Relaxed structures: P-3m1 Nd2O2Se(0001) on P21/c La2Si2O7(001)

7 cells of Nd2O2Se(0001) on 2 of La2Si2O7(001), with [1-540] along [110]; the film is strained by +2.8% and −4.3% in the plane and +1.0% along its normal. The learned potential PET-MAD placed the film on the substrate, for up to three pairs of terminations. DFT then relaxed up to 6 Å on each side of the interface, with the rest of the substrate held and the rest of the film rigid, and the same atoms of each slab alone.

The interface (24 La, 42 Nd, 126 O, 21 Se and 24 Si atoms), relaxed in r2SCAN+rVV10:
237
Lattice="5.4243 8.7458 0 -5.4243 8.7458 0 0 0 56" pbc="T T F"
O -1.926 3.251 7.475
O -1.926 11.997 7.475
La -3.741 10.898 8.013
La 1.684 10.898 8.013
O 0.544 3.92 8.099
O 0.544 12.666 8.099
Si -1.016 4.219 8.418
Si -1.016 12.964 8.418
O -1.374 5.777 8.453
O -1.374 14.523 8.453
O -4.178 6.981 9.624
O 1.246 6.981 9.624
O 0.098 1.232 9.687
La -1.108 7.543 9.71
La 4.316 7.543 9.71
O 0.098 9.978 9.687
O -2.484 9.982 9.921
O 2.94 9.982 9.921
O -1.272 3.617 9.963
O -1.272 12.363 9.963
Si -1.139 2.062 10.388
Si -1.139 10.808 10.388
Si -3.954 6.635 11.167
Si 1.471 6.635 11.167
O 1.414 5.079 11.637
O 1.414 13.825 11.637
O -2.571 7.35 11.67
O 2.853 7.35 11.67
O 0.222 7.448 11.892
La -3.961 9.674 11.935
La 1.464 9.674 11.935
O 0.222 16.194 11.892
O -0.895 1.913 11.973
O -0.895 10.659 11.973
Si 1.575 4.435 13.128
O -3.46 11.619 13.065
O 1.965 11.619 13.065
Si 1.575 13.18 13.128
La -1.223 7.076 13.815
La 4.201 7.076 13.815
O -2.616 5.109 13.943
O 2.808 5.109 13.943
O 0.219 4.668 14.009
O 0.219 13.414 14.009
O -2.697 9.041 14.106
O 2.728 9.041 14.106
O 0.138 0.736 14.172
O 0.138 9.482 14.172
La -1.255 2.703 14.299
La -1.255 11.449 14.299
O -4.443 7.246 15.05
O 0.981 7.246 15.05
Si -4.053 8.808 14.986
Si 1.371 8.808 14.986
O -1.645 6.428 16.114
O 3.78 6.428 16.114
La 1.495 5.317 16.17
La 1.495 14.063 16.17
O -2.654 11.843 16.305
O 2.77 11.843 16.305
O -3.883 9.431 16.479
O 1.542 9.431 16.479
O 0.181 3.019 16.562
O 0.181 11.764 16.562
Si -3.879 10.971 16.986
Si 1.545 10.971 16.986
Si -1.358 6.52 17.697
Si -1.358 15.266 17.697
O 0.006 5.727 18.121
O 0.006 14.473 18.121
O -1.354 8.061 18.203
O 4.07 8.061 18.203
O -2.583 5.648 18.377
O 2.841 5.648 18.377
La -1.307 3.428 18.513
La -1.307 12.174 18.513
O -3.592 11.064 18.568
O 1.832 11.064 18.568
O -0.794 1.5 19.633
O -0.794 10.246 19.633
Si -1.184 8.684 19.697
Si 4.24 8.684 19.697
La 1.442 6.043 20.384
La 1.442 14.788 20.384
O 0.049 8.01 20.511
O 0.049 16.756 20.511
O -2.54 8.451 20.577
O 2.884 8.451 20.577
O -0.031 4.078 20.674
O -2.621 12.383 20.74
O 2.803 12.383 20.74
O -0.031 12.824 20.674
La -4.014 10.415 20.867
La 1.41 10.415 20.867
Si -1.386 4.289 21.58
Si -1.387 13.05 21.562
O -1.781 14.613 21.614
O -1.776 5.854 21.682
La -1.192 7.841 22.691
La 4.129 7.805 22.742
O 0.95 15.388 22.667
O -0.063 1.265 22.828
O 1.011 6.601 22.757
O -0.021 10.056 22.817
O -2.684 10.201 22.998
O -1.243 3.645 23.076
O -1.206 12.429 23.062
O 2.741 10.117 23.199
Si -1.291 10.871 23.513
Si -1.266 2.097 23.6
Si -4.063 6.75 24.201
Si 1.293 6.546 24.353
O -2.752 7.67 24.538
O 2.65 7.388 24.709
O 1.827 14.03 24.819
O 0.177 16.372 24.914
O 1.209 5.028 24.954
O 0.083 7.495 24.988
La 1.174 9.847 25.103
La -4.066 9.945 25.059
O -1.105 10.48 25.056
O -0.921 1.883 25.152
O -0.521 13.718 25.878
Si 0.998 13.337 26.105
La -1.605 6.207 26.264
O 1.284 11.767 26.317
Si 1.315 4.444 26.548
O 1.79 2.888 26.572
La 4.086 6.878 26.68
O -0.237 4.604 27.046
O 2.305 5.537 27.209
O 1.755 14.103 27.368
O -4.835 8.997 28.342
O -1.568 6.886 28.438
O 2.282 8.057 28.547
O -0.783 10.421 28.573
O -0.491 14.495 28.703
O 2.999 11.6 28.817
Nd -3.158 10.755 29.003
Nd 0.729 12.146 29.002
O 1.353 3.995 29.119
Nd -4.021 7.007 29.242
Nd -0.891 4.485 29.34
Nd -0.015 8.436 29.332
Nd 3.802 9.588 29.371
Nd 2.776 5.747 29.554
Se -2.46 8.74 31.237
Se 1.433 10.042 31.316
Se -1.602 12.404 31.296
Se 2.169 13.732 31.28
Se -0.111 2.444 31.373
Se 0.544 6.289 31.387
Se 4.532 7.496 31.38
Nd 1.431 4.134 33.365
Nd -1.695 6.651 33.371
Nd 2.204 7.905 33.376
Nd -4.776 9.139 33.371
Nd -0.898 10.389 33.36
Nd 2.982 11.642 33.366
Nd -0.13 14.131 33.358
O -0.861 4.533 33.98
O 3.013 5.783 33.98
O -3.961 7.032 33.98
O -0.086 8.281 33.98
O 3.788 9.531 33.98
O -3.186 10.78 33.98
O 0.689 12.03 33.98
O 1.39 4.169 35.749
O -1.71 6.668 35.749
O 2.164 7.917 35.749
O -4.81 9.166 35.749
O -0.935 10.416 35.749
O 2.939 11.665 35.749
O -0.16 14.164 35.749
Nd -0.893 4.556 36.363
Nd 2.981 5.805 36.363
Nd -3.993 7.054 36.363
Nd -0.119 8.304 36.363
Nd 3.756 9.553 36.363
Nd -3.218 10.803 36.363
Nd 0.656 12.052 36.363
Se -0.125 2.478 38.411
Se 0.65 6.226 38.411
Se 4.524 7.475 38.411
Se -2.45 8.725 38.411
Se 1.425 9.974 38.411
Se -1.675 12.473 38.411
Se 2.2 13.722 38.411
Nd 1.419 4.146 40.458
Nd -1.681 6.644 40.458
Nd 2.194 7.894 40.458
Nd -4.78 9.143 40.458
Nd -0.906 10.393 40.458
Nd 2.969 11.642 40.458
Nd -0.131 14.141 40.458
O -0.861 4.533 41.073
O 3.013 5.783 41.073
O -3.961 7.032 41.073
O -0.086 8.281 41.073
O 3.788 9.531 41.073
O -3.186 10.78 41.073
O 0.689 12.03 41.073
O 1.39 4.169 42.842
O -1.71 6.668 42.842
O 2.164 7.917 42.842
O -4.81 9.166 42.842
O -0.935 10.416 42.842
O 2.939 11.665 42.842
O -0.16 14.164 42.842
Nd -0.893 4.556 43.456
Nd 2.981 5.805 43.456
Nd -3.993 7.054 43.456
Nd -0.119 8.304 43.456
Nd 3.756 9.553 43.456
Nd -3.218 10.803 43.456
Nd 0.656 12.052 43.456
Se -0.103 2.458 45.572
Se 0.672 6.207 45.572
Se 4.546 7.456 45.572
Se -2.428 8.705 45.572
Se 1.447 9.955 45.572
Se -1.653 12.454 45.572
Se 2.221 13.703 45.572
Nd 1.462 4.114 47.687
Nd -1.638 6.612 47.687
Nd 2.237 7.862 47.687
Nd -4.738 9.111 47.687
Nd -0.863 10.361 47.687
Nd 3.011 11.61 47.687
Nd -0.088 14.109 47.687
O -0.845 4.519 48.277
O 3.029 5.768 48.277
O -3.945 7.017 48.277
O -0.07 8.267 48.277
O 3.804 9.516 48.277
O -3.17 10.766 48.277
O 0.704 12.015 48.277

The strained slab of P-3m1 Nd2O2Se(0001) alone (42 Nd, 42 O and 21 Se atoms), relaxed in r2SCAN+rVV10:
105
Lattice="5.4243 8.7458 0 -5.4243 8.7458 0 0 0 33.6" pbc="T T F"
O 1.404 4.168 7.105
O -1.695 6.667 7.105
O 2.179 7.916 7.105
O -4.795 9.166 7.105
O -0.92 10.415 7.105
O 2.954 11.664 7.105
O -0.145 14.163 7.105
Nd -0.905 4.568 7.696
Nd 2.969 5.817 7.696
Nd -4.004 7.067 7.696
Nd -0.13 8.316 7.696
Nd 3.744 9.566 7.696
Nd -3.23 10.815 7.696
Nd 0.645 12.064 7.696
Se -0.116 2.477 9.74
Se 0.659 6.225 9.74
Se 4.533 7.474 9.74
Se -2.441 8.723 9.74
Se 1.433 9.973 9.74
Se -1.666 12.472 9.74
Se 2.208 13.721 9.74
Nd 1.444 4.133 11.779
Nd -1.655 6.631 11.779
Nd 2.219 7.881 11.779
Nd -4.755 9.13 11.779
Nd -0.881 10.38 11.779
Nd 2.994 11.629 11.779
Nd -0.105 14.128 11.779
O -0.841 4.521 12.394
O 3.034 5.77 12.394
O -3.94 7.02 12.394
O -0.066 8.269 12.394
O 3.809 9.519 12.394
O -3.165 10.768 12.394
O 0.709 12.017 12.394
O 1.41 4.157 14.163
O -1.689 6.655 14.163
O 2.185 7.905 14.163
O -4.789 9.154 14.163
O -0.915 10.404 14.163
O 2.96 11.653 14.163
O -0.14 14.152 14.163
Nd -0.873 4.543 14.777
Nd 3.002 5.793 14.777
Nd -3.973 7.042 14.777
Nd -0.098 8.292 14.777
Nd 3.777 9.541 14.777
Nd -3.198 10.79 14.777
Nd 0.677 12.04 14.777
Se -0.105 2.465 16.825
Se 0.67 6.213 16.825
Se 4.545 7.463 16.825
Se -2.429 8.712 16.825
Se 1.445 9.962 16.825
Se -1.654 12.46 16.825
Se 2.22 13.71 16.825
Nd 1.44 4.133 18.872
Nd -1.66 6.632 18.872
Nd 2.214 7.882 18.872
Nd -4.76 9.131 18.872
Nd -0.885 10.38 18.872
Nd 2.989 11.63 18.872
Nd -0.11 14.129 18.872
O -0.841 4.521 19.487
O 3.034 5.77 19.487
O -3.94 7.02 19.487
O -0.066 8.269 19.487
O 3.809 9.519 19.487
O -3.165 10.768 19.487
O 0.709 12.017 19.487
O 1.41 4.157 21.256
O -1.689 6.655 21.256
O 2.185 7.905 21.256
O -4.789 9.154 21.256
O -0.915 10.404 21.256
O 2.96 11.653 21.256
O -0.14 14.152 21.256
Nd -0.873 4.543 21.87
Nd 3.002 5.793 21.87
Nd -3.973 7.042 21.87
Nd -0.098 8.292 21.87
Nd 3.777 9.541 21.87
Nd -3.198 10.79 21.87
Nd 0.677 12.04 21.87
Se -0.083 2.446 23.986
Se 0.692 6.194 23.986
Se 4.567 7.444 23.986
Se -2.407 8.693 23.986
Se 1.467 9.943 23.986
Se -1.633 12.441 23.986
Se 2.242 13.691 23.986
Nd 1.482 4.101 26.101
Nd -1.617 6.6 26.101
Nd 2.257 7.85 26.101
Nd -4.717 9.099 26.101
Nd -0.843 10.348 26.101
Nd 3.032 11.598 26.101
Nd -0.068 14.097 26.101
O -0.825 4.506 26.691
O 3.05 5.756 26.691
O -3.925 7.005 26.691
O -0.05 8.255 26.691
O 3.825 9.504 26.691
O -3.15 10.753 26.691
O 0.725 12.003 26.691

The interface (24 La, 42 Nd, 126 O, 21 Se and 24 Si atoms), relaxed in r2SCAN+rVV10:
237
Lattice="5.4243 8.7458 0 -5.4243 8.7458 0 0 0 56" pbc="T T F"
O -0.005 4.089 7.198
O -0.005 12.835 7.198
La 1.495 5.597 7.448
O -2.684 12.591 7.367
O 2.74 12.591 7.367
La 1.495 14.343 7.448
Si -1.318 4.247 8.096
Si -1.318 12.992 8.096
O -1.51 5.895 8.333
O -1.51 14.64 8.333
O -1.134 3.49 9.529
O 1.218 6.728 9.495
O -1.134 12.236 9.529
O 1.218 15.474 9.495
La -1.241 7.782 9.73
La 4.183 7.782 9.73
O 0.071 1.001 9.784
O 0.071 9.747 9.784
O -2.416 9.898 10.118
O 3.008 9.898 10.118
Si -1.078 2.062 10.302
Si -1.078 10.808 10.302
Si -4.023 6.577 11.101
Si 1.401 6.577 11.101
O 1.389 5.036 11.573
O -2.671 7.328 11.591
O 2.753 7.328 11.591
O 1.389 13.782 11.573
O 0.139 7.409 11.736
O 0.139 16.154 11.736
La -4.012 9.739 11.844
La 1.412 9.739 11.844
O -0.738 2.287 11.878
O -0.738 11.032 11.878
O -3.46 11.619 13.015
O 1.965 11.619 13.015
Si 1.575 4.435 13.079
Si 1.575 13.18 13.079
La -1.223 7.076 13.766
La 4.201 7.076 13.766
O -2.616 5.109 13.893
O 2.808 5.109 13.893
O 0.219 4.668 13.959
O 0.219 13.414 13.959
O 0.138 0.736 14.122
O -2.697 9.041 14.056
O 2.728 9.041 14.056
O 0.138 9.482 14.122
La -1.255 2.703 14.249
La -1.255 11.449 14.249
Si -4.053 8.808 14.936
Si 1.371 8.808 14.936
O -4.443 7.246 15
O 0.981 7.246 15
La 1.495 5.317 16.12
O -1.645 6.428 16.065
O 3.78 6.428 16.065
La 1.495 14.063 16.12
O -2.654 11.843 16.256
O 2.77 11.843 16.256
O -3.883 9.431 16.43
O 1.542 9.431 16.43
O 0.181 3.019 16.512
O 0.181 11.764 16.512
Si -3.879 10.971 16.936
Si 1.545 10.971 16.936
Si -1.358 6.52 17.648
Si -1.358 15.266 17.648
O 0.006 5.727 18.072
O 0.006 14.473 18.072
O -1.354 8.061 18.154
O 4.07 8.061 18.154
O -2.583 5.648 18.328
O 2.841 5.648 18.328
La -1.307 3.428 18.463
O -3.592 11.064 18.519
O 1.832 11.064 18.519
La -1.307 12.174 18.463
O -0.794 1.5 19.583
Si -1.184 8.684 19.647
Si 4.24 8.684 19.647
O -0.794 10.246 19.583
La 1.442 6.043 20.334
La 1.442 14.788 20.334
O 0.049 8.01 20.461
O -2.54 8.451 20.527
O 2.884 8.451 20.527
O 0.049 16.756 20.461
O -0.031 4.078 20.624
O -0.031 12.824 20.624
O -2.621 12.383 20.691
O 2.803 12.383 20.691
La -4.014 10.415 20.818
La 1.41 10.415 20.818
Si -1.388 4.321 21.506
O 3.615 5.878 21.523
Si -1.389 13.073 21.496
O -1.811 5.866 21.586
O 0.872 6.492 22.711
La 4.156 7.74 22.741
La -1.26 7.827 22.692
O 0.878 15.222 22.703
O 0.064 1.29 22.796
O 0.061 10.133 22.835
O -1.194 3.683 23.021
O 2.855 10.133 22.996
O -2.575 10.191 23.042
O -1.221 12.492 23.016
Si -1.186 2.111 23.432
Si -1.201 10.946 23.484
Si 1.15 6.783 24.277
Si 1.234 15.479 24.263
O -2.842 7.629 24.445
O 2.535 7.594 24.512
O 0.054 7.902 24.752
O 0.108 16.552 24.792
La -3.99 9.722 24.929
La 1.471 9.792 24.917
O -0.956 1.919 25.027
O 0.909 5.39 25.136
O -0.986 10.756 25.082
O 1.271 14.082 25.072
O 2.031 11.845 26.193
O -2.109 13.866 26.287
O 1.569 3.126 26.362
Si 1.784 4.798 26.407
La -0.961 3.784 26.469
Si 1.599 13.415 26.519
O -2.491 5.363 27.149
La -1.289 11.902 27.112
O 0.341 13.431 27.495
O 0.917 5.195 27.743
O -1.057 3.284 28.716
O 3.525 8.517 28.916
O -3.243 9.872 28.866
O 0.378 10.985 28.947
O -2.234 13.18 29.041
O -0.244 7.431 29.075
O 1.406 15.06 29.349
Nd -1.782 5.755 29.429
Nd 2.018 6.747 29.357
Nd 1.306 3.187 29.514
Nd -4.948 8.269 29.611
Nd 2.716 10.545 29.562
Nd -1.061 9.388 29.825
Nd -0.029 13.291 29.851
Se -0.264 1.548 31.612
Se 0.537 5.246 31.562
Se 2.212 12.717 31.645
Se -1.085 15.32 31.645
Se -2.583 7.742 31.717
Se 1.334 8.949 31.654
Se -1.796 11.525 31.741
Nd -1.003 3.603 33.702
Nd 2.856 4.855 33.696
Nd -0.245 7.349 33.693
Nd 3.629 8.607 33.702
Nd -3.334 9.851 33.7
Nd 0.529 11.091 33.695
Nd 1.305 14.849 33.702
O 1.269 3.214 34.311
O -1.831 5.713 34.311
O 2.044 6.962 34.311
O -4.93 8.212 34.311
O -1.056 9.461 34.311
O 2.819 10.711 34.311
O -0.281 13.21 34.311
O -0.982 3.579 36.08
O 2.893 4.828 36.08
O -0.207 7.327 36.08
O 3.668 8.576 36.08
O -3.306 9.826 36.08
O 0.568 11.075 36.08
O 1.343 14.823 36.08
Nd 1.301 3.192 36.695
Nd -1.798 5.691 36.695
Nd 2.076 6.94 36.695
Nd -4.898 8.189 36.695
Nd -1.023 9.439 36.695
Nd 2.851 10.688 36.695
Nd -0.249 13.187 36.695
Se -0.242 1.522 38.742
Se 0.533 5.27 38.742
Se -2.567 7.769 38.742
Se 1.308 9.018 38.742
Se -1.792 11.517 38.742
Se 2.083 12.766 38.742
Se -1.017 15.265 38.742
Nd -1.011 3.602 40.789
Nd 2.863 4.851 40.789
Nd -0.236 7.35 40.789
Nd 3.638 8.599 40.789
Nd -3.336 9.849 40.789
Nd 0.539 11.098 40.789
Nd 1.314 14.846 40.789
O 1.269 3.214 41.404
O -1.831 5.713 41.404
O 2.044 6.962 41.404
O -4.93 8.212 41.404
O -1.056 9.461 41.404
O 2.819 10.711 41.404
O -0.281 13.21 41.404
O -0.982 3.579 43.173
O 2.893 4.828 43.173
O -0.207 7.327 43.173
O 3.668 8.576 43.173
O -3.306 9.826 43.173
O 0.568 11.075 43.173
O 1.343 14.823 43.173
Nd 1.301 3.192 43.787
Nd -1.798 5.691 43.787
Nd 2.076 6.94 43.787
Nd -4.898 8.189 43.787
Nd -1.023 9.439 43.787
Nd 2.851 10.688 43.787
Nd -0.249 13.187 43.787
Se -0.264 1.541 45.903
Se 0.511 5.289 45.903
Se -2.588 7.788 45.903
Se 1.286 9.037 45.903
Se -1.814 11.536 45.903
Se 2.061 12.785 45.903
Se -1.039 15.284 45.903
Nd -1.054 3.634 48.019
Nd 2.821 4.883 48.019
Nd -0.279 7.382 48.019
Nd 3.596 8.631 48.019
Nd -3.378 9.881 48.019
Nd 0.496 11.13 48.019
Nd 1.271 14.878 48.019
O 1.253 3.229 48.609
O -1.846 5.728 48.609
O 2.028 6.977 48.609
O -4.946 8.226 48.609
O -1.071 9.476 48.609
O 2.803 10.725 48.609
O -0.297 13.224 48.609
